Relaxed surfaces of C4H11NBr2 (Pnma)

Miller indices refer to the conventional cell with roughly a = 19.7 Å, b = 6.9 Å, c = 5.7 Å. A slab's termination, or an adsorbate's site, needn't be the most stable one. Unless it was free, the lattice is the bulk crystal's, which may come from another functional.

A (101) slab (16 Br, 32 C, 88 H and 8 N atoms), relaxed in r2SCAN+rVV10:
144
Lattice="6.9127 0 0 0 20.2327 0 0 0 24.3252" pbc="T T F"
H 4.278 17.645 7.005
H 6.091 17.645 7.005
Br 1.728 19.414 7.047
H 3.98 7.651 7.265
H 6.389 7.651 7.265
C 5.185 17.382 7.546
H 4.016 9.383 7.725
H 6.353 9.383 7.725
Br 5.185 15.455 7.804
H 4.279 19.789 7.837
H 6.09 19.789 7.837
Br 5.185 12.054 7.858
C 3.964 8.357 8.091
C 6.405 8.357 8.091
Br 5.185 5.323 8.33
H 0.824 11.298 8.315
H 2.632 11.298 8.315
H 0.559 1.51 8.35
H 2.897 1.51 8.35
C 5.185 19.609 8.418
H 0.364 8.2 8.727
H 3.093 8.2 8.727
H 0.821 13.566 8.721
H 2.635 13.566 8.721
N 5.185 18.163 8.824
H 0.531 3.22 8.896
H 2.925 3.22 8.896
N 5.185 8.14 8.927
C 1.728 11.146 8.906
H 0.369 18.109 9.036
H 3.087 18.109 9.036
C 0.511 2.18 9.209
C 2.946 2.18 9.209
C 1.728 13.502 9.32
H 5.185 20.193 9.34
H 1.728 10.167 9.386
C 5.185 6.798 9.585
H 5.185 10.125 9.622
C 3.966 17.888 9.643
C 6.403 17.888 9.643
H 1.728 20.097 9.551
H 3.82 1.978 9.829
H 6.549 1.978 9.829
H 3.975 16.843 9.94
H 6.394 16.843 9.94
N 1.728 1.912 10.032
N 1.728 12.17 10.005
C 5.185 9.129 10.069
H 4.273 6.72 10.176
H 6.096 6.72 10.176
H 3.826 12.109 10.214
H 6.543 12.109 10.214
C 1.728 0.465 10.463
H 4.005 18.534 10.518
H 6.364 18.534 10.518
Br 1.728 14.998 10.562
H 4.284 8.96 10.658
H 6.085 8.96 10.658
C 0.508 11.979 10.848
C 2.948 11.979 10.848
H 0.829 0.293 11.053
H 2.627 0.293 11.053
Br 1.728 4.626 11.052
Br 1.728 7.956 11.054
C 1.728 2.695 11.305
H 0.545 10.972 11.257
H 2.911 10.972 11.257
H 0.516 12.717 11.646
H 2.94 12.717 11.646
H 0.818 2.439 11.845
H 2.638 2.439 11.845
Br 5.185 0.957 11.936
Br 1.728 17.717 12.389
H 4.274 16.235 12.48
H 6.095 16.235 12.48
H 3.972 5.957 12.679
H 6.397 5.957 12.679
C 5.185 15.978 13.021
H 4.002 7.701 13.068
H 6.367 7.701 13.068
Br 5.185 10.718 13.272
Br 5.185 14.047 13.273
H 4.286 18.381 13.272
H 6.084 18.381 13.272
C 3.965 6.694 13.477
C 6.404 6.694 13.477
H 0.828 9.714 13.667
H 2.629 9.714 13.667
H 0.548 0.14 13.808
H 2.908 0.14 13.808
Br 5.185 3.675 13.763
C 5.185 18.208 13.862
H 0.37 6.565 14.111
H 3.087 6.565 14.111
H 0.816 11.953 14.149
H 2.64 11.953 14.149
N 5.185 6.504 14.321
C 1.728 9.545 14.256
N 5.185 16.762 14.293
H 0.519 1.83 14.385
H 2.938 1.83 14.385
H 0.363 16.696 14.496
H 3.093 16.696 14.496
C 0.509 0.786 14.682
C 2.947 0.786 14.682
H 1.728 8.548 14.703
C 1.728 11.876 14.74
H 5.185 18.809 14.774
H 5.185 8.506 14.939
C 5.185 5.171 15.005
H 1.728 18.714 14.986
C 3.967 16.494 15.116
C 6.402 16.494 15.116
H 3.826 0.565 15.29
H 6.543 0.565 15.29
C 5.185 7.527 15.42
N 1.728 10.534 15.398
H 3.988 15.453 15.43
H 6.381 15.453 15.43
N 1.728 0.51 15.501
H 4.278 5.108 15.604
H 6.091 5.108 15.604
H 3.82 10.473 15.598
H 6.549 10.473 15.598
C 1.728 19.297 15.907
H 4.28 7.376 16.01
H 6.089 7.376 16.01
Br 1.728 13.351 15.996
H 4.016 17.163 15.975
H 6.353 17.163 15.975
C 0.508 10.316 16.234
C 2.948 10.316 16.234
Br 1.728 3.219 16.521
Br 1.728 6.62 16.467
H 0.822 19.117 16.488
H 2.634 19.117 16.488
H 0.559 9.291 16.6
H 2.897 9.291 16.6
C 1.728 1.292 16.779
H 0.524 11.023 17.06
H 2.933 11.023 17.06
H 0.821 1.029 17.32
H 2.635 1.029 17.32
Br 5.185 19.492 17.278

A (101) slab (16 Br, 32 C, 88 H and 8 N atoms), relaxed in r2SCAN+rVV10:
144
Lattice="6.9127 0 0 0 20.2327 0 0 0 25.0581" pbc="T T F"
Br 5.185 4.001 7.265
H 4.291 19.259 7.378
H 6.078 19.259 7.378
H 3.976 9.006 7.636
H 6.393 9.006 7.636
H 3.999 10.772 7.946
H 6.37 10.772 7.946
C 5.185 19.008 7.942
H 4.302 1.249 8.141
H 6.067 1.249 8.141
Br 5.185 17.082 8.235
Br 5.185 13.869 8.256
C 3.964 9.782 8.398
C 6.405 9.782 8.398
C 5.185 1.055 8.744
H 0.825 12.823 8.668
H 2.631 12.823 8.668
H 0.524 3.419 8.809
H 2.933 3.419 8.809
Br 5.185 6.75 8.835
H 0.361 9.674 9.047
H 3.095 9.674 9.047
H 0.818 15.075 9.09
H 2.638 15.075 9.09
N 5.185 9.638 9.245
N 5.185 19.842 9.185
C 1.728 12.666 9.259
H 0.37 19.788 9.419
H 3.087 19.788 9.419
H 0.524 5.06 9.46
H 2.932 5.06 9.46
H 5.185 1.674 9.64
C 0.508 4.008 9.721
C 2.949 4.008 9.721
H 1.728 11.683 9.733
C 1.728 15.011 9.686
H 5.185 11.676 9.794
H 1.728 1.679 9.92
C 5.185 8.331 9.987
C 3.972 19.588 10.02
C 6.397 19.588 10.02
H 3.829 3.77 10.316
H 6.54 3.77 10.316
C 5.185 10.709 10.302
H 3.968 18.55 10.338
H 6.401 18.55 10.338
N 1.728 13.68 10.368
N 1.728 3.686 10.526
H 4.278 8.313 10.589
H 6.092 8.313 10.589
H 3.827 13.628 10.591
H 6.542 13.628 10.591
H 4.008 0.025 10.878
H 6.361 0.025 10.878
C 1.728 2.226 10.861
H 4.288 10.583 10.907
H 6.081 10.583 10.907
Br 1.728 16.523 10.917
C 0.512 13.482 11.214
C 2.945 13.482 11.214
H 0.828 1.999 11.431
H 2.628 1.999 11.431
Br 1.728 9.605 11.46
H 0.551 12.47 11.611
H 2.906 12.47 11.611
Br 1.728 6.336 11.652
C 1.728 4.402 11.837
H 0.531 14.207 12.023
H 2.925 14.207 12.023
Br 5.185 2.37 12.395
H 0.819 4.12 12.366
H 2.637 4.12 12.366
H 4.276 17.672 12.692
H 6.093 17.672 12.692
Br 1.728 19.422 12.663
H 3.988 7.585 13.035
H 6.382 7.585 13.035
C 5.185 17.389 13.221
H 4.007 9.322 13.447
H 6.362 9.322 13.447
Br 5.185 15.456 13.406
Br 5.185 12.186 13.598
H 4.284 19.793 13.627
H 6.085 19.793 13.627
C 3.968 8.31 13.844
C 6.401 8.31 13.844
Br 5.185 5.269 14.141
H 0.552 1.535 14.18
H 2.905 1.535 14.18
H 0.832 11.209 14.151
H 2.625 11.209 14.151
C 5.185 19.566 14.197
H 0.371 8.164 14.467
H 3.086 8.164 14.467
H 0.821 13.479 14.469
H 2.635 13.479 14.469
N 5.185 18.106 14.532
H 0.511 3.242 14.72
H 2.945 3.242 14.72
N 5.185 8.111 14.691
H 0.373 18.022 14.742
H 3.083 18.022 14.742
C 1.728 11.082 14.756
C 0.515 2.203 15.038
C 2.941 2.203 15.038
C 1.728 13.461 15.071
H 5.185 20.113 15.138
H 1.728 10.116 15.264
H 5.185 10.109 15.325
C 3.964 17.784 15.337
C 6.405 17.784 15.337
C 5.185 6.781 15.372
H 1.728 20.117 15.418
H 3.826 2.003 15.639
H 6.543 2.003 15.639
H 3.98 16.732 15.598
H 6.389 16.732 15.598
C 5.185 9.126 15.799
N 1.728 12.154 15.813
N 1.728 1.95 15.873
H 4.275 6.717 15.968
H 6.094 6.717 15.968
H 3.818 12.118 16.011
H 6.551 12.118 16.011
Br 1.728 15.042 16.223
H 3.98 18.373 16.249
H 6.389 18.373 16.249
C 1.728 0.504 16.314
H 4.282 8.969 16.39
H 6.087 8.969 16.39
C 0.507 12.01 16.66
C 2.949 12.01 16.66
Br 1.728 4.71 16.823
Br 1.728 7.923 16.803
H 0.846 0.31 16.917
H 2.611 0.31 16.917
C 1.728 2.784 17.116
H 0.542 11.02 17.112
H 2.914 11.02 17.112
H 0.52 12.786 17.422
H 2.936 12.786 17.422
H 0.835 2.533 17.68
H 2.621 2.533 17.68
Br 1.728 17.791 17.793

A (001) slab (16 Br, 32 C, 88 H and 8 N atoms), relaxed in r2SCAN+rVV10:
144
Lattice="6.9127 0 0 0 19.4375 0 0 0 26.6378" pbc="T T F"
Br 1.728 18.05 7.037
H 4.278 16.31 7.449
H 6.091 16.31 7.449
H 0.562 1.166 7.635
H 2.894 1.166 7.635
H 0.524 2.958 7.658
H 2.932 2.958 7.658
H 4.279 18.598 7.688
H 6.09 18.598 7.688
C 5.185 16.197 8.041
C 0.508 2.056 8.263
C 2.948 2.056 8.263
C 5.185 18.578 8.296
Br 5.185 14.408 8.801
H 3.82 2.036 8.917
H 6.549 2.036 8.917
H 5.185 19.384 9.031
N 1.728 2.04 9.127
N 5.185 17.29 9.068
Br 1.728 4.915 9.32
H 0.369 17.293 9.285
H 3.087 17.293 9.285
H 1.728 19.379 9.255
Br 5.185 11.199 9.797
C 3.965 17.239 9.93
C 6.404 17.239 9.93
C 1.728 0.778 9.959
C 1.728 3.149 10.126
H 0.821 12.84 10.235
H 2.636 12.84 10.235
H 4.013 8.523 10.426
H 6.356 8.523 10.426
H 3.985 6.731 10.507
H 6.384 6.731 10.507
H 0.824 10.548 10.455
H 2.632 10.548 10.455
H 3.973 16.309 10.49
H 6.396 16.309 10.49
H 0.828 0.781 10.572
H 2.628 0.781 10.572
H 4.002 18.092 10.604
H 6.367 18.092 10.604
H 0.816 3.064 10.715
H 2.641 3.064 10.715
C 1.728 12.94 10.828
C 3.967 7.653 11.082
C 6.402 7.653 11.082
C 1.728 10.562 11.065
Br 5.185 1.682 11.238
Br 1.728 14.718 11.617
H 0.363 7.688 11.734
H 3.093 7.688 11.734
H 1.728 9.75 11.793
N 1.728 11.844 11.848
N 5.185 7.698 11.946
H 5.185 9.8 12.022
H 3.826 11.845 12.068
H 6.543 11.845 12.068
Br 5.185 4.811 12.2
Br 1.728 17.886 12.608
C 5.185 8.979 12.741
C 0.509 11.888 12.712
C 2.947 11.888 12.712
C 5.185 6.601 12.964
H 4.275 16.426 13.084
H 6.094 16.426 13.084
H 0.548 1.309 13.261
H 2.909 1.309 13.261
H 0.519 12.812 13.284
H 2.937 12.812 13.284
H 4.285 18.709 13.283
H 6.084 18.709 13.283
H 0.519 3.093 13.354
H 2.937 3.093 13.354
H 4.285 8.99 13.355
H 6.084 8.99 13.355
H 0.548 11.028 13.376
H 2.909 11.028 13.376
H 4.275 6.707 13.554
H 6.094 6.707 13.554
C 5.185 16.32 13.674
C 0.509 2.169 13.926
C 2.947 2.169 13.926
C 5.185 18.698 13.897
Br 1.728 8.167 14.03
Br 5.185 14.53 14.438
H 5.185 0.082 14.616
H 3.826 2.126 14.57
H 6.543 2.126 14.57
N 5.185 17.416 14.692
H 1.728 0.031 14.844
N 1.728 2.126 14.79
H 0.363 17.407 14.904
H 3.093 17.407 14.904
Br 1.728 4.999 15.021
Br 5.185 11.401 15.4
C 1.728 0.843 15.573
C 3.967 17.372 15.556
C 6.402 17.372 15.556
C 1.728 3.221 15.81
H 0.816 12.783 15.923
H 2.641 12.783 15.923
H 4.002 8.373 16.033
H 6.367 8.373 16.033
H 3.973 6.59 16.148
H 6.396 6.59 16.148
H 0.828 10.5 16.066
H 2.628 10.5 16.066
H 3.985 16.45 16.13
H 6.384 16.45 16.13
H 0.824 0.83 16.183
H 2.632 0.83 16.183
H 4.013 18.242 16.212
H 6.356 18.242 16.212
H 0.821 3.122 16.403
H 2.636 3.122 16.403
C 1.728 12.868 16.512
C 3.965 7.52 16.708
C 6.404 7.52 16.708
C 1.728 10.496 16.679
Br 5.185 1.48 16.841
Br 1.728 14.634 17.317
H 0.369 7.575 17.353
H 3.087 7.575 17.353
H 1.728 9.66 17.382
N 1.728 11.759 17.511
N 5.185 7.571 17.57
H 5.185 9.665 17.607
H 3.82 11.755 17.721
H 6.549 11.755 17.721
Br 5.185 4.689 17.836
C 5.185 8.859 18.342
C 0.508 11.774 18.375
C 2.948 11.774 18.375
C 5.185 6.478 18.596
H 4.279 8.88 18.95
H 6.09 8.88 18.95
H 0.562 10.884 19.003
H 2.894 10.884 19.003
H 0.524 12.677 18.98
H 2.932 12.677 18.98
H 4.278 6.591 19.188
H 6.091 6.591 19.188
Br 1.728 8.332 19.601

A (100) slab (8 Br, 16 C, 44 H and 4 N atoms), relaxed in r2SCAN+rVV10:
72
Lattice="5.6166 0 0 0 6.9127 0 0 0 33.3864" pbc="T T F"
H 3.004 1.728 6.922
H 1.642 0.82 7.64
H 1.642 2.636 7.64
C 2.243 1.728 7.699
H 4.523 0.519 8.308
H 4.523 2.937 8.308
Br 0.848 5.185 8.641
N 2.951 1.728 9.023
H 3.161 3.83 9.044
H 3.161 6.539 9.044
C 3.804 0.503 9.123
C 3.804 2.953 9.123
H 1.291 0.815 9.928
H 1.291 2.642 9.928
H 4.32 0.514 10.078
C 1.87 1.728 10.065
H 4.32 2.942 10.078
Br 5.405 5.185 11.738
Br 2.547 1.728 11.889
C 4.604 5.185 13.514
H 4.013 4.275 13.61
H 4.013 6.094 13.61
H 1.442 3.978 13.676
H 1.442 6.391 13.676
H 0.214 0.37 14.619
H 0.214 3.087 14.619
C 0.856 3.967 14.59
N 5.606 5.185 14.624
C 0.856 6.402 14.59
Br 3.462 1.728 15.065
H 1.507 4.003 15.46
H 1.507 6.366 15.46
H 4.19 4.285 15.91
C 4.804 5.185 15.897
H 4.19 6.084 15.91
H 0.102 1.728 16.662
H 5.515 5.185 16.724
H 1.426 0.829 17.477
C 0.812 1.728 17.49
H 1.426 2.628 17.477
H 4.11 0.547 17.926
H 4.11 2.91 17.926
Br 2.155 5.185 18.321
C 4.761 0.51 18.796
N 0.01 1.728 18.763
C 4.761 2.946 18.796
H 5.403 3.826 18.768
H 5.403 6.543 18.768
H 4.174 0.522 19.711
H 4.174 2.935 19.711
H 1.604 0.819 19.777
H 1.604 2.638 19.777
C 1.012 1.728 19.873
Br 3.069 5.185 21.498
Br 0.212 1.728 21.648
H 1.296 3.971 23.308
C 3.746 5.185 23.321
H 1.296 6.398 23.308
H 4.325 4.271 23.458
H 4.325 6.098 23.458
H 2.455 0.374 24.343
H 2.455 3.083 24.343
C 1.813 3.959 24.263
C 1.813 6.41 24.263
N 2.666 5.185 24.363
Br 4.769 1.728 24.745
H 1.094 3.976 25.078
H 1.094 6.393 25.078
H 3.974 4.277 25.746
C 3.373 5.185 25.687
H 3.974 6.093 25.746
H 2.613 5.185 26.465

A (010) slab (16 Br, 32 C, 88 H and 8 N atoms), relaxed in r2SCAN+rVV10:
144
Lattice="5.6166 0 0 0 19.4375 0 0 0 28.4655" pbc="T T F"
H 5.556 2.134 6.958
H 2.869 11.853 6.958
H 1.266 1.191 7.699
H 1.292 2.994 7.736
H 1.542 10.91 7.699
H 1.516 12.713 7.736
C 0.671 2.103 7.763
C 2.137 11.821 7.763
H 4.016 0.839 8.269
H 4.409 10.558 8.269
H 3.893 3.168 8.441
H 4.532 12.887 8.441
Br 0.715 8.237 9.034
H 3.039 9.677 9.006
Br 2.094 17.955 9.034
H 5.385 19.396 9.006
C 4.715 0.814 9.101
N 5.564 2.061 9.065
Br 5.464 4.974 9.129
C 3.71 10.533 9.101
N 2.86 11.78 9.065
Br 2.96 14.693 9.129
C 4.63 3.219 9.238
C 3.795 12.938 9.238
H 4.18 0.799 10.049
H 4.245 10.518 10.049
H 1.544 1.114 10.052
H 1.264 10.832 10.052
C 0.941 2.01 10.188
H 1.548 2.91 10.158
H 4.172 3.115 10.222
C 1.868 11.729 10.188
H 1.26 12.629 10.158
H 4.253 12.833 10.222
H 3.021 7.659 10.384
H 5.404 17.378 10.384
H 0.385 1.969 11.123
H 2.424 11.687 11.123
H 4.217 6.668 11.272
C 3.658 7.6 11.267
H 4.339 8.447 11.314
H 4.208 16.387 11.272
C 4.767 17.318 11.267
H 4.086 18.166 11.314
H 1.18 6.683 11.55
H 1.628 16.402 11.55
H 1.41 8.973 11.596
H 1.398 18.691 11.596
H 0.058 0.026 12.513
Br 3.478 1.633 12.507
Br 2.496 4.765 12.479
C 1.756 6.566 12.468
N 2.79 7.644 12.485
C 2.019 8.936 12.499
H 2.75 9.745 12.513
Br 4.947 11.351 12.507
Br 0.313 14.484 12.479
C 1.052 16.284 12.468
N 0.018 17.363 12.485
C 0.789 18.655 12.499
H 1.156 6.675 13.37
H 1.403 8.953 13.396
H 1.652 16.394 13.37
H 1.405 18.671 13.396
H 4.217 6.648 13.684
C 3.65 7.575 13.705
H 4.321 8.431 13.683
H 4.208 16.367 13.684
C 4.775 17.293 13.705
H 4.104 18.149 13.683
H 0.199 2.112 13.882
H 2.61 11.831 13.882
H 3.007 7.607 14.584
H 5.418 17.325 14.584
H 1.513 1.288 14.782
C 0.842 2.144 14.761
H 1.408 3.071 14.781
H 1.296 11.007 14.782
C 1.966 11.863 14.761
H 1.4 12.79 14.781
H 4.211 0.766 15.069
H 3.964 3.044 15.095
H 4.213 10.485 15.069
H 4.461 12.762 15.095
C 4.828 0.782 15.967
N 5.599 2.075 15.981
C 4.564 3.153 15.998
Br 5.304 4.953 15.986
Br 0.669 8.086 15.959
H 2.866 9.692 15.952
C 3.597 10.501 15.967
N 2.826 11.793 15.981
C 3.861 12.872 15.998
Br 3.121 14.672 15.986
Br 2.139 17.805 15.959
H 5.559 19.411 15.952
H 4.218 0.746 16.87
H 3.989 3.035 16.916
H 4.207 10.465 16.87
H 4.436 12.754 16.916
H 1.53 1.272 17.151
C 0.85 2.119 17.199
H 1.409 3.051 17.194
H 1.278 10.991 17.151
C 1.958 11.838 17.199
H 1.4 12.769 17.194
H 3.193 7.75 17.342
H 5.232 17.469 17.342
H 0.213 2.059 18.081
H 2.596 11.778 18.081
H 1.363 6.604 18.244
H 1.445 16.323 18.244
H 4.357 6.808 18.308
C 3.749 7.709 18.277
H 4.068 16.527 18.308
C 4.676 17.427 18.277
H 4.353 8.605 18.413
H 1.371 8.919 18.416
H 4.072 18.324 18.413
H 1.437 18.638 18.416
C 1.821 6.499 19.227
C 0.987 16.218 19.227
Br 2.656 4.745 19.336
Br 0.152 14.463 19.336
Br 3.523 1.482 19.431
N 2.756 7.658 19.401
C 1.907 8.905 19.364
Br 4.902 11.201 19.431
N 0.052 17.377 19.401
C 0.901 18.624 19.364
H 0.231 0.042 19.459
H 2.577 9.761 19.459
H 1.085 6.551 20.025
H 1.724 16.269 20.025
H 1.207 8.88 20.196
H 1.601 18.599 20.196
H 4.1 6.724 20.73
C 3.479 7.616 20.702
H 4.325 16.443 20.73
C 4.946 17.335 20.702
H 4.075 8.527 20.766
H 4.35 18.246 20.766
H 2.747 7.584 21.507
H 0.061 17.303 21.507
